Relaxed structures: R-3m Pt3Te4(0001) on P-3c1 Mg4Ta2O9(0001)

7 cells of Pt3Te4(0001) on 4 of Mg4Ta2O9(0001), with [1-540] along [11-20]; the film is strained by −2.9% and −2.9% in the plane and +4.7% along its normal. The learned potential PET-MAD placed the film on the substrate, for up to three pairs of terminations. DFT then relaxed up to 6 Å on each side of the interface, with the rest of the substrate held and the rest of the film rigid, and the same atoms of each slab alone.

The interface (48 Mg, 108 O, 21 Pt, 24 Ta and 28 Te atoms), relaxed in r2SCAN+rVV10:
229
Lattice="10.2706 0 0 -5.1353 8.8946 0 0 0 46.08" pbc="T T F"
Mg 0 2.961 6.987
Mg 5.135 2.961 6.987
Mg -2.568 7.409 6.987
Mg 2.567 7.409 6.987
O 1.677 0.121 7.374
O 6.813 0.121 7.374
O 4.188 1.387 7.371
O 9.323 1.387 7.371
O 1.836 2.927 7.374
O 6.971 2.927 7.374
O -0.89 4.568 7.374
O 4.245 4.568 7.374
O 1.62 5.834 7.371
O 6.755 5.834 7.371
O -0.732 7.374 7.374
O 4.404 7.374 7.374
Ta 2.567 4.443 8.204
Ta 7.702 4.443 8.204
Ta -0.001 8.89 8.204
Ta 5.135 8.89 8.204
Mg 2.567 1.479 8.736
Mg 7.702 1.479 8.736
Mg -0.001 5.926 8.736
Mg 5.135 5.926 8.736
O 0.747 1.298 9.69
O 5.882 1.298 9.69
O 3.316 3.148 9.692
O 8.452 3.148 9.692
O 1.068 4.444 9.69
O 6.203 4.444 9.69
O -1.821 5.745 9.69
O 3.314 5.745 9.69
O 0.749 7.596 9.692
O 5.884 7.596 9.692
O -1.5 8.892 9.69
O 3.635 8.892 9.69
Mg -0.001 2.964 10.559
Mg 5.134 2.964 10.559
Mg -2.569 7.412 10.559
Mg 2.567 7.412 10.559
Ta 0 0 11.185
Ta 5.136 0 11.185
Ta -2.567 4.447 11.185
Ta 2.568 4.447 11.185
O -0.748 1.55 12.004
O 4.387 1.55 12.004
O 1.6 3.025 12.004
O 6.735 3.025 12.004
O -0.851 4.32 12.004
O 4.284 4.32 12.004
O -3.316 5.997 12.004
O 1.819 5.997 12.004
O -0.968 7.472 12.004
O 4.167 7.472 12.004
O -3.419 8.768 12.004
O 1.716 8.768 12.004
Mg 2.568 1.482 12.957
Mg 7.703 1.482 12.957
Mg 0 5.93 12.957
Mg 5.135 5.93 12.957
Mg 0 2.965 13.408
Mg 5.135 2.965 13.408
Mg -2.568 7.412 13.408
Mg 2.568 7.412 13.408
O 3.419 0.127 14.362
O 8.554 0.127 14.362
O 0.968 1.423 14.362
O 6.103 1.423 14.362
O 3.316 2.897 14.362
O 8.451 2.897 14.362
O 0.851 4.574 14.362
O 5.987 4.574 14.362
O -1.6 5.87 14.362
O 3.536 5.87 14.362
O 0.748 7.345 14.362
O 5.883 7.345 14.362
Ta 0 0 15.171
Ta 5.135 0 15.171
Ta -2.568 4.447 15.171
Ta 2.568 4.447 15.171
Mg 2.568 1.482 15.84
Mg 7.703 1.482 15.84
Mg 0 5.93 15.84
Mg 5.135 5.93 15.84
O 1.486 0 16.673
O 6.621 0 16.673
O -0.743 1.287 16.673
O 4.392 1.287 16.673
O 1.825 3.161 16.673
O 6.96 3.161 16.673
O -1.082 4.447 16.673
O 4.053 4.447 16.673
O -3.31 5.734 16.673
O 1.825 5.734 16.673
O -0.743 7.608 16.673
O 4.392 7.608 16.673
Mg 0 2.965 17.506
Mg 5.135 2.965 17.506
Mg -2.568 7.412 17.506
Mg 2.568 7.412 17.506
Ta 0 0 18.174
Ta 5.135 0 18.174
Ta -2.568 4.447 18.174
Ta 2.568 4.447 18.174
O 0.748 1.55 18.984
O 5.883 1.55 18.984
O -1.6 3.025 18.984
O 3.536 3.025 18.984
O 0.851 4.32 18.984
O 5.987 4.32 18.984
O -1.82 5.997 18.984
O 3.316 5.997 18.984
O -4.167 7.472 18.984
O 0.968 7.472 18.984
O -1.716 8.768 18.984
O 3.419 8.768 18.984
Mg 2.568 1.482 19.937
Mg 7.703 1.482 19.937
Mg 0 5.93 19.937
Mg 5.135 5.93 19.937
Mg 0 2.965 20.388
Mg 5.135 2.965 20.388
Mg -2.568 7.412 20.388
Mg 2.568 7.412 20.388
O 1.716 0.127 21.342
O 6.851 0.127 21.342
O 4.167 1.423 21.342
O 9.303 1.423 21.342
O 1.819 2.897 21.342
O 6.955 2.897 21.342
O -0.851 4.574 21.342
O 4.284 4.574 21.342
O 1.6 5.87 21.342
O 6.735 5.87 21.342
O -0.748 7.345 21.342
O 4.387 7.345 21.342
Ta 0 0 22.159
Ta 5.135 0.002 22.156
Ta 2.57 4.446 22.155
Ta 7.701 4.446 22.155
Mg 2.564 1.477 22.796
Mg 7.709 1.482 22.796
Mg 0 5.93 22.793
Mg 5.132 5.935 22.796
O 5.891 1.294 23.647
O 3.31 3.145 23.646
O 6.203 4.454 23.645
O 0.745 1.301 23.662
O -1.813 3.155 23.659
O 1.058 4.445 23.668
O 3.308 5.747 23.66
O -1.816 5.755 23.667
O -4.383 7.598 23.661
O 0.755 7.589 23.669
O -1.497 8.887 23.66
O 3.635 8.89 23.661
Mg -0.008 2.961 24.642
Mg 5.135 2.965 24.599
Mg -2.57 7.42 24.641
Mg 2.573 7.408 24.642
Ta 10.269 0.001 25.145
Ta 2.555 4.436 25.137
Ta -2.571 4.462 25.135
Ta 0.012 8.89 25.138
O 4.418 1.521 25.938
O 6.744 3.067 25.935
O 4.242 4.306 25.936
O -0.738 1.511 25.985
O 1.627 3.039 25.985
O -0.91 4.331 26.011
O 1.84 5.942 26.012
O -3.321 5.964 25.981
O -0.935 7.519 26.013
O 4.193 7.502 25.983
O -3.461 8.776 25.984
O 1.686 8.785 25.988
Mg 2.594 1.472 26.396
Mg 7.696 1.511 26.399
Mg -0.001 5.932 26.397
Mg 5.111 5.91 26.393
Te 3.587 1.263 29.239
Te 7.299 2.524 29.234
Te 0.678 3.798 29.179
Te 4.351 5.114 29.238
Te -2.275 6.363 29.173
Te 1.42 7.636 29.182
Te 5.079 8.891 29.198
Pt 5.806 0.844 30.499
Pt -0.771 2.117 30.506
Pt 2.868 3.401 30.497
Pt 6.554 4.663 30.498
Pt -0.064 5.933 30.453
Pt 3.597 7.225 30.511
Pt -3.006 8.457 30.51
Pt 7.997 0.425 32.021
Pt 1.419 1.675 32.021
Pt 5.069 2.949 32.025
Pt -1.518 4.226 32.012
Pt 2.114 5.497 32.01
Pt 5.792 6.747 32.017
Pt -0.799 8.011 32.01
Te 3.615 1.235 33.313
Te 7.272 2.543 33.314
Te 0.67 3.787 33.318
Te 4.309 5.06 33.313
Te -2.277 6.328 33.312
Te 1.4 7.612 33.316
Te 5.066 8.876 33.312
Te 5.817 0.866 36.028
Te -0.785 2.136 36.028
Te 2.883 3.407 36.028
Te 6.551 4.678 36.028
Te -0.052 5.948 36.028
Te 3.616 7.219 36.028
Te -2.986 8.489 36.028
Pt 8.017 0.442 37.477
Pt 1.415 1.712 37.477
Pt 5.083 2.983 37.477
Pt -1.52 4.254 37.477
Pt 2.148 5.524 37.477
Pt 5.816 6.795 37.477
Pt -0.786 8.066 37.477
Te 10.218 0.017 38.955
Te 3.615 1.287 38.955
Te 7.283 2.558 38.955
Te 0.681 3.829 38.955
Te 4.349 5.099 38.955
Te -2.254 6.37 38.955
Te 1.414 7.641 38.955

The strained slab of R-3m Pt3Te4(0001) alone (21 Pt and 28 Te atoms), relaxed in r2SCAN+rVV10:
49
Lattice="10.2706 0 0 -5.1353 8.8946 0 0 0 23.04" pbc="T T F"
Te 3.596 1.266 6.631
Te 7.265 2.537 6.631
Te 0.662 3.807 6.631
Te 4.33 5.078 6.631
Te -2.272 6.349 6.631
Te 1.396 7.619 6.631
Te 5.064 8.89 6.631
Pt 5.795 0.846 7.926
Pt -0.808 2.116 7.926
Pt 2.861 3.387 7.926
Pt 6.529 4.658 7.926
Pt -0.074 5.928 7.926
Pt 3.594 7.199 7.926
Pt -3.009 8.47 7.926
Pt 7.987 0.402 9.444
Pt 1.384 1.672 9.444
Pt 5.052 2.943 9.444
Pt -1.55 4.214 9.444
Pt 2.118 5.484 9.444
Pt 5.786 6.755 9.444
Pt -0.817 8.025 9.444
Te 3.582 1.247 10.745
Te 7.25 2.518 10.745
Te 0.648 3.789 10.745
Te 4.316 5.059 10.745
Te -2.287 6.33 10.745
Te 1.381 7.601 10.745
Te 5.05 8.871 10.745
Te 5.792 0.843 13.517
Te -0.811 2.114 13.517
Te 2.857 3.384 13.517
Te 6.525 4.655 13.517
Te -0.077 5.926 13.517
Te 3.591 7.196 13.517
Te -3.012 8.467 13.517
Pt 7.992 0.419 14.967
Pt 1.389 1.69 14.967
Pt 5.057 2.96 14.967
Pt -1.545 4.231 14.967
Pt 2.123 5.502 14.967
Pt 5.791 6.772 14.967
Pt -0.812 8.043 14.967
Te 3.59 1.265 16.444
Te 7.258 2.535 16.444
Te 0.655 3.806 16.444
Te 4.323 5.077 16.444
Te -2.279 6.347 16.444
Te 1.389 7.618 16.444
Te 5.057 8.889 16.444

The interface (48 Mg, 108 O, 21 Pt, 24 Ta and 28 Te atoms), relaxed in r2SCAN+rVV10:
229
Lattice="10.2706 0 0 -5.1353 8.8946 0 0 0 46.08" pbc="T T F"
Mg 0 2.961 6.995
Mg 5.135 2.961 6.995
Mg -2.568 7.409 6.995
Mg 2.567 7.409 6.995
O 1.677 0.121 7.382
O 6.813 0.121 7.382
O 4.188 1.387 7.379
O 9.323 1.387 7.379
O 1.836 2.927 7.382
O 6.971 2.927 7.382
O -0.89 4.568 7.382
O 4.245 4.568 7.382
O 1.62 5.834 7.379
O 6.755 5.834 7.379
O -0.732 7.374 7.382
O 4.404 7.374 7.382
Ta 2.567 4.443 8.212
Ta 7.702 4.443 8.212
Ta -0.001 8.89 8.212
Ta 5.135 8.89 8.212
Mg 2.567 1.479 8.744
Mg 7.702 1.479 8.744
Mg -0.001 5.926 8.744
Mg 5.135 5.926 8.744
O 0.747 1.298 9.698
O 5.882 1.298 9.698
O 3.316 3.148 9.7
O 8.452 3.148 9.7
O 1.068 4.444 9.698
O 6.203 4.444 9.698
O -1.821 5.745 9.698
O 3.314 5.745 9.698
O 0.749 7.596 9.7
O 5.884 7.596 9.7
O -1.5 8.892 9.698
O 3.635 8.892 9.698
Mg -0.001 2.964 10.567
Mg 5.134 2.964 10.567
Mg -2.569 7.412 10.567
Mg 2.567 7.412 10.567
Ta 0 0 11.193
Ta 5.136 0 11.193
Ta -2.567 4.447 11.193
Ta 2.568 4.447 11.193
O -0.748 1.55 12.013
O 4.387 1.55 12.013
O 1.6 3.025 12.013
O 6.735 3.025 12.013
O -0.851 4.32 12.013
O 4.284 4.32 12.013
O -3.316 5.997 12.013
O 1.819 5.997 12.013
O -0.968 7.472 12.013
O 4.167 7.472 12.013
O -3.419 8.768 12.013
O 1.716 8.768 12.013
Mg 2.568 1.482 12.966
Mg 7.703 1.482 12.966
Mg 0 5.93 12.966
Mg 5.135 5.93 12.966
Mg 0 2.965 13.417
Mg 5.135 2.965 13.417
Mg -2.568 7.412 13.417
Mg 2.568 7.412 13.417
O 3.419 0.127 14.37
O 8.554 0.127 14.37
O 0.968 1.423 14.37
O 6.103 1.423 14.37
O 3.316 2.897 14.37
O 8.451 2.897 14.37
O 0.851 4.574 14.37
O 5.987 4.574 14.37
O -1.6 5.87 14.37
O 3.536 5.87 14.37
O 0.748 7.345 14.37
O 5.883 7.345 14.37
Ta 0 0 15.18
Ta 5.135 0 15.18
Ta -2.568 4.447 15.18
Ta 2.568 4.447 15.18
Mg 2.568 1.482 15.848
Mg 7.703 1.482 15.848
Mg 0 5.93 15.848
Mg 5.135 5.93 15.848
O 1.486 0 16.681
O 6.621 0 16.681
O -0.743 1.287 16.681
O 4.392 1.287 16.681
O 1.825 3.161 16.681
O 6.96 3.161 16.681
O -1.082 4.447 16.681
O 4.053 4.447 16.681
O -3.31 5.734 16.681
O 1.825 5.734 16.681
O -0.743 7.608 16.681
O 4.392 7.608 16.681
Mg 0 2.965 17.514
Mg 5.135 2.965 17.514
Mg -2.568 7.412 17.514
Mg 2.568 7.412 17.514
Ta 0 0 18.183
Ta 5.135 0 18.183
Ta -2.568 4.447 18.183
Ta 2.568 4.447 18.183
O 0.748 1.55 18.992
O 5.883 1.55 18.992
O -1.6 3.025 18.992
O 3.536 3.025 18.992
O 0.851 4.32 18.992
O 5.987 4.32 18.992
O -1.82 5.997 18.992
O 3.316 5.997 18.992
O -4.167 7.472 18.992
O 0.968 7.472 18.992
O -1.716 8.768 18.992
O 3.419 8.768 18.992
Mg 2.568 1.482 19.946
Mg 7.703 1.482 19.946
Mg 0 5.93 19.946
Mg 5.135 5.93 19.946
Mg 0 2.965 20.397
Mg 5.135 2.965 20.397
Mg -2.568 7.412 20.397
Mg 2.568 7.412 20.397
O 1.716 0.127 21.35
O 6.851 0.127 21.35
O 4.167 1.423 21.35
O 9.303 1.423 21.35
O 1.819 2.897 21.35
O 6.955 2.897 21.35
O -0.851 4.574 21.35
O 4.284 4.574 21.35
O 1.6 5.87 21.35
O 6.735 5.87 21.35
O -0.748 7.345 21.35
O 4.387 7.345 21.35
Ta 0 0 22.167
Ta 5.123 0.015 22.178
Ta 2.587 4.45 22.178
Ta 7.696 4.429 22.179
Mg 0 5.93 22.656
Mg 2.549 1.478 22.811
Mg 7.716 1.468 22.81
Mg 5.141 5.948 22.811
O 5.894 1.272 23.648
O 3.291 3.154 23.647
O 6.222 4.468 23.648
O 3.644 0.006 23.655
O 0.735 1.305 23.665
O 8.443 3.152 23.656
O 1.006 4.524 23.742
O 3.319 5.736 23.655
O -1.719 5.761 23.743
O 0.714 7.503 23.742
O -4.372 7.605 23.665
O 3.637 8.878 23.665
Mg 5.136 2.965 24.618
Mg -0.01 2.947 24.664
Mg -2.577 7.429 24.663
Mg 2.588 7.412 24.663
Ta 0.001 0 25.157
Ta 5.136 0.021 25.181
Ta 2.586 4.436 25.18
Ta 7.685 4.437 25.182
Mg 0 5.929 25.355
O -0.735 1.506 25.994
O 4.384 1.542 25.951
O 1.649 3.025 25.983
O 6.744 3.026 25.953
O -0.904 4.333 25.97
O 4.279 4.328 25.951
O 1.835 5.944 25.97
O -3.337 5.955 25.985
O -0.93 7.511 25.97
O 4.199 7.503 25.994
O -3.461 8.779 25.993
O 1.691 8.807 25.984
Mg 2.577 1.464 26.486
Mg 7.715 1.497 26.482
Mg 5.117 5.932 26.485
Te 0.766 3.784 29.225
Te -2.153 6.324 29.221
Te 1.511 7.582 29.222
Te 3.676 1.237 29.287
Te 7.395 2.478 29.292
Te 4.461 5.08 29.291
Te -5.095 8.861 29.293
Pt 8.103 0.369 30.742
Pt 1.498 1.678 30.741
Pt 5.179 2.929 30.7
Pt -1.417 4.207 30.702
Pt 2.236 5.477 30.703
Pt 5.937 6.745 30.742
Pt -0.69 8.002 30.699
Te 2.983 3.367 32.15
Te 6.655 4.615 32.15
Te 0.043 5.896 32.107
Te 5.897 0.807 32.15
Te -0.698 2.087 32.163
Te 3.714 7.158 32.161
Te -2.88 8.444 32.162
Te 3.693 1.208 34.862
Te 7.361 2.479 34.862
Te 0.759 3.75 34.862
Te 4.427 5.021 34.862
Te -2.176 6.291 34.862
Te 1.492 7.562 34.862
Te 5.161 8.832 34.862
Pt 8.095 0.36 36.172
Pt 1.492 1.63 36.172
Pt 5.16 2.901 36.172
Pt -1.442 4.172 36.172
Pt 2.226 5.442 36.172
Pt 5.894 6.713 36.172
Pt -0.709 7.984 36.172
Pt 5.894 0.782 37.687
Pt -0.708 2.053 37.687
Pt 2.96 3.324 37.687
Pt 6.628 4.594 37.687
Pt 0.025 5.865 37.687
Pt 3.693 7.136 37.687
Pt -2.909 8.406 37.687
Te 3.693 1.206 38.988
Te 7.361 2.476 38.988
Te 0.758 3.747 38.988
Te 4.426 5.018 38.988
Te -2.176 6.288 38.988
Te 1.492 7.559 38.988
Te 5.16 8.83 38.988

The strained slab of R-3m Pt3Te4(0001) alone (21 Pt and 28 Te atoms), relaxed in r2SCAN+rVV10:
49
Lattice="10.2706 0 0 -5.1353 8.8946 0 0 0 23.04" pbc="T T F"
Te 3.726 1.233 6.661
Te 7.394 2.503 6.661
Te 0.791 3.774 6.661
Te 4.459 5.045 6.661
Te -2.143 6.316 6.661
Te 1.525 7.586 6.661
Te -5.078 8.857 6.661
Pt 8.129 0.384 8.118
Pt 1.527 1.655 8.118
Pt 5.195 2.926 8.118
Pt -1.408 4.197 8.118
Pt 2.261 5.467 8.118
Pt 5.928 6.738 8.118
Pt -0.674 8.008 8.118
Te 5.93 0.809 9.549
Te -0.673 2.079 9.549
Te 2.996 3.35 9.549
Te 6.663 4.621 9.549
Te 0.061 5.891 9.549
Te 3.729 7.162 9.549
Te -2.873 8.433 9.549
Te 3.723 1.231 12.317
Te 7.391 2.502 12.317
Te 0.788 3.772 12.317
Te 4.456 5.043 12.317
Te -2.146 6.314 12.317
Te 1.522 7.584 12.317
Te -5.081 8.855 12.317
Pt 8.124 0.382 13.626
Pt 1.522 1.653 13.626
Pt 5.19 2.923 13.626
Pt -1.413 4.194 13.626
Pt 2.255 5.465 13.626
Pt 5.923 6.735 13.626
Pt -0.679 8.006 13.626
Pt 5.924 0.805 15.141
Pt -0.679 2.075 15.141
Pt 2.989 3.346 15.141
Pt 6.657 4.617 15.141
Pt 0.055 5.888 15.141
Pt 3.723 7.158 15.141
Pt -2.88 8.429 15.141
Te 3.722 1.228 16.443
Te 7.39 2.499 16.443
Te 0.788 3.769 16.443
Te 4.456 5.04 16.443
Te -2.147 6.311 16.443
Te 1.521 7.582 16.443
Te -5.081 8.852 16.443
